Relaxed structures from a DFT study of randomly placed Ru atoms on Al sites in Ru2Al3 (I4/mmm); 3.0 per 100 lattice sites, or 5% of the Al sites

They can include metastable forms, forms that only their symmetry keeps from distorting, and reference structures, such as a clean host or a free molecule. Many lattices were held, and may come from another functional. Learned potentials proposed many of the starting structures, and made any amorphous part.

A periodic cell (114 Al and 86 Ru atoms), relaxed in PBEsol with the lattice free:
200
Lattice="12.2724 -6.1229 -0.0017 -6.1393 -12.2516 0.0015 0.0023 0.0007 -14.3694" pbc="T T T"
Al -0.002 -9.182 -14.364
Al 3.073 -9.18 -14.368
Al 6.137 -3.076 -14.357
Al 3.07 -15.335 -14.336
Al -0.006 -12.234 -14.342
Al 3.078 -12.243 -14.333
Ru -1.558 -13.796 -12.879
Ru 7.674 -13.757 -12.854
Ru 4.61 -10.702 -12.855
Ru 7.691 -10.705 -12.904
Ru 7.681 -7.674 -12.925
Ru 10.747 -7.678 -12.916
Ru 1.54 -7.621 -12.862
Ru 4.614 -7.639 -12.862
Ru -1.522 -4.563 -12.902
Ru 1.539 -4.57 -12.92
Ru 4.589 -4.582 -12.903
Ru 1.535 -1.543 -12.908
Ru 4.6 -16.875 -12.85
Ru 1.518 -13.796 -12.813
Ru 4.599 -13.795 -12.841
Ru -4.597 -10.731 -12.846
Ru -1.542 -10.723 -12.85
Ru 1.534 -10.71 -12.838
Ru -1.535 -7.645 -12.848
Ru 7.658 -4.626 -12.843
Al 3.059 -15.351 -11.591
Al 6.141 -15.32 -11.603
Al -3.075 -12.289 -11.586
Al -0.014 -12.257 -11.571
Al 3.069 -12.25 -11.589
Al 6.125 -12.235 -11.597
Al 9.227 -12.195 -11.596
Al -3.075 -9.182 -11.601
Al 0.012 -9.183 -11.6
Al 3.061 -9.155 -11.611
Al 6.178 -9.18 -11.609
Al 9.204 -6.187 -11.595
Al 0.004 -6.094 -11.611
Al 3.072 -6.076 -11.599
Al 6.134 -6.136 -11.591
Al 0.02 -3.054 -11.604
Al 6.097 -3.079 -11.579
Al 0.005 -0.023 -11.597
Ru 9.21 -9.153 -11.436
Ru 3.035 -3.083 -11.444
Al 4.61 -16.867 -9.984
Al 1.544 -13.807 -10.005
Al 4.571 -13.818 -10.023
Al 7.672 -13.767 -9.997
Al -4.605 -10.717 -9.977
Al -1.549 -10.709 -9.958
Al 1.543 -10.717 -9.999
Al 4.572 -10.671 -10.02
Al -1.504 -7.665 -10.02
Al 4.605 -7.656 -9.978
Al 1.534 -7.621 -9.986
Al 7.667 -4.615 -9.982
Al -1.531 -4.517 -9.969
Al -1.573 -13.825 -9.948
Al 7.706 -10.675 -9.941
Al 7.697 -7.713 -9.922
Al 10.723 -7.7 -9.934
Al 1.562 -4.554 -9.922
Al 4.563 -4.563 -9.935
Al 1.558 -1.576 -9.942
Ru 6.106 -12.236 -8.764
Ru 3.078 -15.349 -8.719
Ru 6.16 -15.272 -8.704
Ru -0.009 -12.254 -8.731
Ru -3.07 -12.234 -8.682
Ru 3.087 -12.248 -8.737
Ru 0.001 -9.188 -8.716
Ru 3.058 -9.161 -8.723
Ru 6.139 -9.229 -8.662
Ru -3.084 -9.138 -8.689
Ru 9.211 -6.155 -8.687
Ru -3.027 -6.133 -8.726
Ru -0.014 -6.104 -8.727
Ru 3.066 -6.117 -8.676
Ru 6.133 -6.145 -8.727
Ru 6.136 -3.074 -8.697
Ru 0.011 -0.014 -8.722
Ru 9.188 -9.238 -8.554
Ru 0.002 -3.056 -8.649
Ru 3.059 -3.048 -8.572
Al 4.626 -16.852 -7.202
Al -1.536 -13.764 -7.181
Al 1.535 -13.784 -7.239
Al 4.605 -13.803 -7.222
Ru 7.654 -13.577 -7.184
Ru 7.665 -10.923 -7.156
Al -4.599 -10.688 -7.188
Ru -1.511 -10.739 -7.174
Al 1.53 -10.711 -7.227
Al 4.593 -10.692 -7.206
Al -1.51 -7.686 -7.19
Al 4.611 -7.662 -7.18
Al 7.652 -7.67 -7.157
Al 10.74 -7.652 -7.153
Al 1.523 -7.642 -7.19
Al -1.514 -4.597 -7.152
Al 4.613 -4.608 -7.171
Al 7.661 -4.621 -7.209
Al 1.529 -4.603 -7.148
Al 1.53 -1.507 -7.15
Ru 6.142 -18.354 -5.664
Ru 0.022 -15.297 -5.717
Ru 3.047 -15.317 -5.741
Ru 6.135 -15.267 -5.689
Ru 0.019 -12.252 -5.739
Ru 3.066 -12.264 -5.748
Ru -3.061 -12.232 -5.653
Ru -3.074 -9.151 -5.701
Ru 0.018 -9.202 -5.665
Ru 3.053 -9.19 -5.681
Ru 6.139 -9.236 -5.677
Ru 9.187 -9.23 -5.657
Ru -0.008 -6.137 -5.659
Ru 3.068 -6.121 -5.66
Ru 6.136 -6.126 -5.67
Ru 9.208 -6.122 -5.663
Ru 6.058 -12.258 -5.625
Ru -3.026 -6.143 -5.618
Ru 0.003 -3.052 -5.648
Ru 3.082 -3.043 -5.634
Al 4.587 -16.826 -4.406
Al -1.483 -13.773 -4.393
Al 4.496 -13.818 -4.384
Al 7.654 -13.784 -4.392
Al 1.551 -10.77 -4.41
Al -4.611 -10.696 -4.398
Al -1.519 -10.718 -4.413
Al 4.541 -10.699 -4.373
Al 7.659 -10.73 -4.387
Al -1.492 -7.69 -4.359
Al 4.599 -7.664 -4.403
Al 7.664 -7.664 -4.397
Al 1.548 -7.646 -4.394
Al 10.74 -7.646 -4.387
Al -1.496 -4.571 -4.354
Al 1.538 -4.591 -4.388
Al 4.621 -4.581 -4.397
Al 7.667 -4.556 -4.413
Al 1.529 -1.523 -4.377
Ru 1.551 -13.762 -4.246
Al 6.128 -18.359 -2.793
Al 6.116 -15.305 -2.779
Al 6.09 -12.26 -2.794
Al -3.061 -12.248 -2.795
Al -3.07 -9.19 -2.777
Al 0.031 -9.206 -2.775
Al 3.048 -9.187 -2.768
Al 6.131 -9.192 -2.789
Al 9.197 -9.184 -2.798
Al -3.054 -6.13 -2.791
Al 0.015 -6.126 -2.777
Al 3.078 -6.115 -2.791
Al 6.137 -6.121 -2.801
Al 9.199 -6.118 -2.797
Al 3.085 -3.051 -2.798
Al 0.013 -3.048 -2.782
Al 0.04 -15.268 -2.748
Al 3.003 -15.28 -2.731
Al 0.048 -12.286 -2.74
Al 3.015 -12.296 -2.717
Ru 4.585 -16.829 -1.528
Ru -1.527 -13.768 -1.495
Ru 4.588 -13.791 -1.488
Ru 7.659 -13.776 -1.535
Ru -4.602 -10.707 -1.529
Ru -1.522 -10.723 -1.529
Ru 1.532 -10.72 -1.476
Ru 4.577 -10.726 -1.531
Ru 7.656 -10.737 -1.538
Ru -1.53 -7.67 -1.529
Ru 1.541 -7.657 -1.512
Ru 4.597 -7.66 -1.531
Ru 7.661 -7.65 -1.534
Ru 10.74 -7.642 -1.528
Ru -1.528 -4.597 -1.529
Ru 1.543 -4.593 -1.522
Ru 4.622 -4.585 -1.533
Ru 7.669 -4.595 -1.501
Ru 1.539 -1.515 -1.526
Ru 1.527 -13.783 -1.359
Al 9.2 -9.189 -0.052
Al 6.132 -18.345 -0.036
Al 6.138 -15.32 0.001
Al 6.117 -12.252 -0.016
Al -3.07 -12.236 -0.019
Al -3.072 -9.189 -0.005
Al 6.122 -9.192 -0.033
Al -3.062 -6.13 -0.024
Al -0.009 -6.142 -0.032
Al 3.082 -6.125 -0.029
Al 6.13 -6.127 -0.031
Al 9.206 -6.119 -0.025
Al 0.003 -3.056 -0.05
Al 3.077 -3.057 -0.045

A periodic cell (114 Al and 86 Ru atoms), relaxed in PBEsol with the lattice free:
200
Lattice="-12.2141 0.0029 0.0033 -0.0039 0.0033 14.4323 -0.0037 15.3037 0.0036" pbc="T T T"
Al -9.172 0.017 0.03
Al -6.137 0.03 0.018
Al -3.021 0.021 0.009
Al -0.008 0.009 0.005
Al -9.167 3.063 0.011
Al -6.131 9.181 0.03
Al -3.061 9.182 0.028
Al -9.163 12.235 0.007
Al -6.146 12.228 0.04
Al -3.027 12.225 0.038
Ru -4.581 4.593 1.385
Ru -10.692 7.661 1.448
Ru -4.576 13.772 1.416
Ru -10.693 1.539 1.537
Ru -4.574 1.544 1.481
Ru -1.54 1.536 1.549
Ru -10.693 4.611 1.522
Ru -7.638 4.595 1.506
Ru -1.523 4.6 1.502
Ru -7.644 7.649 1.539
Ru -4.581 7.651 1.508
Ru -1.511 7.653 1.476
Ru -10.701 10.698 1.474
Ru -4.583 10.705 1.545
Ru -1.505 10.7 1.511
Ru -10.699 13.769 1.535
Ru -7.65 13.774 1.52
Ru -1.523 13.773 1.526
Ru -7.63 1.545 1.56
Ru -7.645 10.712 1.557
Al -0.003 0.005 2.804
Al -9.166 3.081 2.806
Al -6.066 3.096 2.77
Al -3.093 3.102 2.767
Al -0.005 3.076 2.797
Al -9.169 6.127 2.793
Al -6.077 6.088 2.759
Al -3.081 6.095 2.753
Al -12.213 6.168 2.791
Al -9.221 9.173 2.799
Al -6.106 9.17 2.818
Al -3.019 9.168 2.818
Al -12.214 12.21 2.808
Al -9.175 12.241 2.808
Al -6.08 12.281 2.79
Al -3.08 12.267 2.796
Al -9.164 15.305 2.817
Al -6.075 15.288 2.779
Al -3.097 15.284 2.778
Ru -12.176 9.147 2.969
Ru -4.585 4.599 4.263
Ru -4.599 13.811 4.281
Al -10.69 1.546 4.427
Al -7.627 1.545 4.419
Al -4.577 1.538 4.417
Al -1.538 1.542 4.426
Al -10.694 4.611 4.437
Al -7.598 4.6 4.428
Al -1.564 4.602 4.426
Al -7.644 7.643 4.43
Al -4.58 7.597 4.419
Al -7.645 10.709 4.422
Al -4.581 10.738 4.406
Al -1.486 10.671 4.442
Al -10.697 13.77 4.43
Al -7.603 13.778 4.42
Al -1.56 13.775 4.421
Al -10.723 7.673 4.486
Al -1.491 7.672 4.46
Al -10.727 10.675 4.469
Ru -9.159 0.003 5.684
Ru -6.102 0.015 5.748
Ru -3.058 0.008 5.749
Ru -0.005 0.002 5.689
Ru -9.158 3.078 5.698
Ru -6.092 3.074 5.737
Ru -3.07 3.072 5.741
Ru -0.011 3.073 5.694
Ru -9.162 6.129 5.701
Ru -3.059 6.111 5.741
Ru -0.012 6.114 5.735
Ru -9.164 9.181 5.736
Ru -6.111 9.172 5.676
Ru -3.061 9.17 5.68
Ru -9.169 12.236 5.689
Ru -6.106 12.247 5.743
Ru -3.052 12.242 5.713
Ru -0.006 12.246 5.713
Ru -6.105 6.11 5.759
Ru -12.213 9.181 5.839
Al -10.694 1.54 7.216
Al -7.674 1.557 7.214
Al -4.575 1.562 7.227
Al -1.498 1.551 7.231
Al -10.69 4.599 7.24
Al -7.649 4.601 7.244
Al -4.596 7.645 7.216
Al -1.524 7.637 7.239
Al -7.644 7.659 7.242
Al -7.658 10.701 7.222
Al -4.592 10.691 7.181
Al -1.509 10.717 7.214
Al -10.695 13.77 7.226
Al -7.675 13.762 7.204
Al -4.571 13.759 7.206
Al -1.493 13.772 7.217
Al -4.581 4.597 7.258
Al -1.523 4.583 7.251
Al -10.679 7.638 7.261
Al -10.68 10.735 7.256
Ru -3.058 9.188 8.601
Ru -3.052 12.245 8.633
Ru -6.092 15.276 8.621
Ru -9.162 0.004 8.712
Ru -6.119 3.055 8.726
Ru -3.052 6.12 8.732
Ru -6.11 9.201 8.722
Ru -6.087 12.253 8.681
Ru -3.07 15.283 8.683
Ru -0.01 15.3 8.745
Ru -3.058 3.042 8.758
Ru -12.214 3.063 8.75
Ru -9.16 3.053 8.751
Ru -9.163 6.125 8.755
Ru -6.11 6.137 8.763
Ru -0.013 6.131 8.771
Ru -12.215 9.189 8.753
Ru -9.16 9.192 8.767
Ru -0.012 12.244 8.77
Ru -9.152 12.257 8.757
Al -4.543 10.732 9.949
Al -10.686 1.526 10.015
Al -7.598 1.487 9.99
Al -4.615 1.491 9.989
Al -1.535 1.518 10.014
Al -10.689 4.595 10.025
Al -7.634 4.589 10.028
Al -4.588 4.588 10.032
Al -1.535 4.591 10.033
Al -10.694 7.659 10.04
Al -7.63 7.664 10.03
Al -4.541 7.69 9.981
Al -1.582 7.703 10.01
Al -10.694 10.721 10.042
Al -7.62 10.732 10.02
Al -1.577 10.689 9.976
Al -10.684 13.785 10.021
Al -7.603 13.801 9.981
Al -1.579 13.764 10.014
Ru -4.597 13.787 10.158
Ru -3.106 9.267 11.466
Ru -6.069 15.232 11.478
Al -6.125 3.026 11.632
Al -3.068 3.042 11.63
Al -12.215 3.057 11.642
Al -9.162 3.051 11.648
Al -9.165 6.127 11.64
Al -6.102 6.135 11.633
Al -0.012 6.141 11.637
Al -3.065 6.154 11.628
Al -9.163 9.194 11.64
Al -6.049 9.201 11.639
Al -0.043 9.189 11.635
Al -0.014 12.242 11.638
Al -0.011 15.298 11.645
Al -9.128 0.014 11.654
Al -3.117 12.232 11.67
Al -9.154 12.261 11.651
Al -6.072 12.294 11.676
Al -3.106 15.276 11.668
Ru -10.691 1.53 12.925
Ru -4.616 1.509 12.938
Ru -1.544 1.519 12.902
Ru -10.694 4.592 12.921
Ru -7.639 4.59 12.903
Ru -4.587 4.587 12.884
Ru -1.534 4.593 12.894
Ru -10.691 7.66 12.914
Ru -7.623 7.67 12.904
Ru -1.569 7.677 12.939
Ru -10.694 10.725 12.913
Ru -7.611 10.735 12.899
Ru -10.685 13.786 12.922
Ru -1.543 13.761 12.919
Ru -7.639 1.529 12.973
Ru -4.571 7.678 12.956
Ru -4.589 10.718 13.018
Ru -1.567 10.717 12.964
Ru -7.627 13.805 12.968
Ru -4.602 13.789 13.038
Al -6.13 3.067 14.422
Al -3.035 3.062 14.411
Al -0.013 3.053 14.43
Al -9.148 6.122 14.412
Al -6.13 6.133 14.415
Al -3.056 6.118 14.407
Al -0.008 6.117 14.407
Al -9.142 9.196 14.417
Al -0.005 9.189 14.415
Al -12.211 12.262 14.435

A periodic cell (114 Al and 86 Ru atoms), relaxed in PBEsol with the lattice free:
200
Lattice="12.2621 -6.1308 -0.0027 -6.1272 -12.2537 -0.0019 0.0024 -3.0669 -14.3703" pbc="T T T"
Al 6.109 -18.358 -14.365
Al -3.013 -15.356 -14.366
Al 3.07 -15.315 -14.363
Al 6.114 -15.308 -14.352
Al -3.029 -12.24 -14.362
Al -3.043 -9.181 -14.353
Al 12.242 -9.233 -14.371
Al -0.01 -6.125 -14.363
Al -0.012 -12.268 -14.34
Al 3.088 -12.27 -14.34
Al -0.017 -9.185 -14.335
Al 3.084 -9.182 -14.343
Ru -4.588 -13.8 -12.978
Ru 7.66 -7.66 -13.004
Ru 4.593 -19.927 -12.909
Ru 1.537 -16.855 -12.881
Ru 7.67 -16.852 -12.876
Ru -1.524 -13.796 -12.856
Ru 7.669 -10.728 -12.893
Ru 4.602 -7.655 -12.868
Ru 1.535 -4.602 -12.853
Ru -1.521 -16.856 -12.835
Ru 4.592 -16.869 -12.833
Ru 1.535 -13.795 -12.841
Ru 4.603 -13.793 -12.84
Ru 7.668 -13.787 -12.846
Ru -1.535 -10.734 -12.824
Ru 1.537 -10.719 -12.8
Ru 4.613 -10.716 -12.837
Ru 10.728 -10.713 -12.831
Ru -1.528 -7.653 -12.838
Ru 1.539 -7.651 -12.831
Al 3.036 -18.43 -11.634
Al 6.153 -18.426 -11.629
Al -3.089 -15.297 -11.607
Al 0.011 -15.331 -11.588
Al 3.064 -15.333 -11.583
Al 6.141 -15.34 -11.58
Al -3.097 -12.294 -11.62
Al 0.001 -12.264 -11.572
Al 3.076 -12.257 -11.577
Al 6.142 -12.248 -11.593
Al 9.191 -12.246 -11.591
Al -3.067 -9.199 -11.577
Al 0.003 -9.184 -11.57
Al 3.08 -9.18 -11.576
Al 6.173 -9.157 -11.642
Al 9.157 -9.152 -11.639
Al 6.173 -6.165 -11.631
Al 0.003 -6.12 -11.578
Al 3.076 -6.127 -11.579
Al 0.021 -3.028 -11.615
Ru -4.626 -13.768 -10.132
Ru 7.67 -7.67 -10.135
Al 1.54 -16.901 -9.971
Al 4.603 -16.881 -9.983
Al 7.664 -16.908 -9.98
Al -1.554 -13.801 -9.979
Al 1.536 -13.796 -9.975
Al 4.61 -13.796 -9.987
Al 7.666 -13.799 -9.988
Al -1.541 -10.737 -9.982
Al 1.539 -10.715 -9.98
Al 4.614 -10.71 -9.98
Al 7.667 -10.671 -9.975
Al 10.723 -10.706 -9.982
Al -1.528 -7.653 -9.978
Al 4.645 -7.657 -9.964
Al 10.711 -7.668 -9.987
Al 1.533 -4.567 -9.972
Al 4.606 -4.604 -9.971
Al 1.541 -7.648 -9.931
Ru 3.061 -18.409 -8.659
Ru 6.119 -18.431 -8.656
Ru -3.074 -15.31 -8.682
Ru 0.004 -15.33 -8.707
Ru 3.061 -15.336 -8.723
Ru 6.135 -15.337 -8.722
Ru -3.07 -12.299 -8.656
Ru -0.006 -12.266 -8.717
Ru 3.071 -12.259 -8.723
Ru 6.148 -12.245 -8.723
Ru 9.193 -12.239 -8.724
Ru -3.056 -9.201 -8.721
Ru 0.017 -9.178 -8.676
Ru 3.072 -9.177 -8.668
Ru 6.152 -9.18 -8.654
Ru 9.188 -9.171 -8.654
Ru 0.01 -6.118 -8.672
Ru 3.071 -6.125 -8.666
Ru 6.15 -6.141 -8.656
Ru -0.007 -3.05 -8.674
Al 1.539 -16.849 -7.164
Al 4.588 -16.842 -7.201
Al -4.593 -13.818 -7.161
Al -1.505 -13.804 -7.17
Al 1.54 -13.781 -7.189
Al 4.586 -13.775 -7.225
Al 7.678 -13.784 -7.225
Al -1.543 -10.755 -7.222
Al 4.629 -10.775 -7.206
Al -4.585 -10.719 -7.212
Al 1.538 -10.748 -7.219
Al 7.671 -10.734 -7.165
Al 10.687 -10.711 -7.186
Al 4.613 -7.657 -7.193
Al 10.719 -7.677 -7.152
Al -1.547 -7.647 -7.231
Al 1.531 -4.585 -7.198
Al 4.639 -4.556 -7.188
Al 7.664 -7.657 -7.135
Ru 1.537 -7.661 -7.015
Ru 6.156 -15.333 -5.784
Ru -0.059 -9.23 -5.751
Ru 6.163 -18.365 -5.714
Ru 0.018 -15.306 -5.651
Ru 3.079 -15.307 -5.687
Ru -3.06 -12.25 -5.719
Ru 6.144 -12.274 -5.684
Ru 9.211 -12.282 -5.658
Ru 0.001 -12.229 -5.661
Ru 3.078 -12.239 -5.662
Ru -3.057 -9.217 -5.711
Ru 3.111 -9.242 -5.749
Ru 6.104 -9.212 -5.66
Ru 9.193 -9.206 -5.652
Ru -0.045 -6.089 -5.737
Ru 3.11 -6.083 -5.736
Ru 6.109 -6.123 -5.654
Ru 9.217 -6.118 -5.654
Ru -0.001 -3.083 -5.657
Ru 3.071 -3.088 -5.662
Al 1.545 -16.853 -4.389
Al 4.641 -16.823 -4.426
Al -4.586 -13.764 -4.401
Al -1.542 -13.777 -4.397
Al 1.547 -13.774 -4.4
Al 4.638 -13.816 -4.434
Al 7.65 -13.829 -4.433
Al -1.567 -10.735 -4.369
Al 1.534 -10.681 -4.399
Al 4.613 -10.744 -4.362
Al 7.661 -10.736 -4.39
Al -1.503 -7.67 -4.395
Ru 1.539 -7.666 -4.4
Al 4.563 -7.667 -4.385
Al 7.661 -7.666 -4.386
Al 10.742 -7.662 -4.395
Al -1.541 -4.596 -4.352
Al 1.53 -4.632 -4.385
Al 4.606 -4.584 -4.352
Ru -4.628 -10.671 -4.261
Ru 6.195 -15.364 -2.935
Al 6.159 -18.354 -2.774
Al 0.01 -15.312 -2.792
Al 3.103 -15.302 -2.795
Al 3.064 -12.251 -2.778
Al 6.13 -12.29 -2.771
Al 9.194 -12.282 -2.772
Al -3.1 -12.219 -2.758
Al 0.009 -12.244 -2.788
Al -3.094 -9.202 -2.759
Al 6.126 -9.196 -2.78
Al 9.197 -9.203 -2.782
Al 0.066 -9.122 -2.767
Al 2.996 -9.129 -2.761
Al 0.069 -6.2 -2.761
Al 2.995 -6.197 -2.758
Al 6.126 -6.137 -2.792
Al 9.217 -6.123 -2.799
Al 0.013 -3.067 -2.781
Al 3.051 -3.066 -2.781
Ru 7.683 -4.595 -1.553
Ru 4.625 -16.821 -1.505
Ru -1.536 -13.776 -1.542
Ru 1.542 -13.782 -1.537
Ru 4.6 -13.782 -1.476
Ru 7.64 -13.804 -1.479
Ru -1.523 -10.707 -1.53
Ru 1.527 -10.715 -1.5
Ru 4.584 -10.719 -1.536
Ru 7.663 -10.748 -1.514
Ru -1.539 -7.667 -1.508
Ru 4.591 -7.666 -1.506
Ru 7.668 -7.669 -1.543
Ru 10.74 -7.654 -1.535
Ru -1.516 -4.616 -1.534
Ru 1.529 -4.597 -1.492
Ru 4.585 -4.608 -1.545
Ru 1.534 -1.526 -1.508
Ru -4.611 -10.705 -1.424
Ru 1.529 -7.66 -1.338
Al -0.022 -15.304 -0.04
Al 3.068 -15.299 -0.022
Al -0.004 -12.263 -0.006
Al 6.128 -9.199 -0.006
Al 9.214 -9.199 -0.011
Al 9.201 -6.155 -0.032
Al 6.12 -6.135 -0.038
Al 3.075 -3.057 0
